Relaxed structures: FrRb2TaTe4

The Rb and Fr atoms of FrRb2TaTe4 were arranged in different patterns on the sites that they share. All patterns used one cell of 16 atoms with 6 of these sites, and the atoms and the lattice relaxed.

FrRb2TaTe4 (I-42m), I-42m order, relaxed in PBEsol (VASP):
{"group": "I-42m", "cell": {"a": 8.71, "c": 9.226}, "sites": [["Fr", "2a", 0, 0, 0], ["Rb", "4c", 0, 0.5, 0], ["Ta", "2b", 0, 0, 0.5], ["Te", "8i", 0.1733, 0.1733, 0.3361]]}

FrRb2TaTe4 (P-42m), P222 order with 67% unlike pairs, relaxed in PBEsol (VASP):
{"group": "P-42m", "cell": {"a": 8.992, "c": 8.699}, "sites": [["Fr", "2e", 0, 0.5, 0], ["Rb", "1c", 0, 0, 0.5], ["Rb", "1d", 0.5, 0.5, 0], ["Rb", "2f", 0, 0.5, 0.5], ["Ta", "1a", 0, 0, 0], ["Ta", "1b", 0.5, 0.5, 0.5], ["Te", "4n", 0.1665, 0.1665, 0.1761], ["Te", "4n", 0.3304, 0.3304, 0.671]]}

FrRb2TaTe4 (P-42m), P222 order with 67% unlike pairs, relaxed in r2SCAN (VASP):
{"group": "P-42m", "cell": {"a": 9.17, "c": 8.864}, "sites": [["Fr", "2e", 0, 0.5, 0], ["Rb", "1c", 0, 0, 0.5], ["Rb", "1d", 0.5, 0.5, 0], ["Rb", "2f", 0, 0.5, 0.5], ["Ta", "1a", 0, 0, 0], ["Ta", "1b", 0.5, 0.5, 0.5], ["Te", "4n", 0.1635, 0.1635, 0.1742], ["Te", "4n", 0.3332, 0.3332, 0.6686]]}

FrRb2TaTe4 (P-42c), P222 order with 33% unlike pairs, relaxed in PBEsol (VASP):
{"group": "P-42c", "cell": {"a": 8.978, "c": 8.694}, "sites": [["Fr", "2c", 0.5, 0.5, 0.25], ["Rb", "2a", 0, 0, 0.25], ["Rb", "2b", 0, 0.5, 0.75], ["Ta", "2d", 0, 0.5, 0.25], ["Te", "8n", 0.164, 0.3274, 0.0762]]}

FrRb2TaTe4 (P-42c), P222 order with 33% unlike pairs, relaxed in r2SCAN (VASP):
{"group": "P-42c", "cell": {"a": 9.155, "c": 8.861}, "sites": [["Fr", "2c", 0.5, 0.5, 0.25], ["Rb", "2a", 0, 0, 0.25], ["Rb", "2b", 0, 0.5, 0.75], ["Ta", "2d", 0, 0.5, 0.25], ["Te", "8n", 0.1608, 0.3301, 0.0784]]}
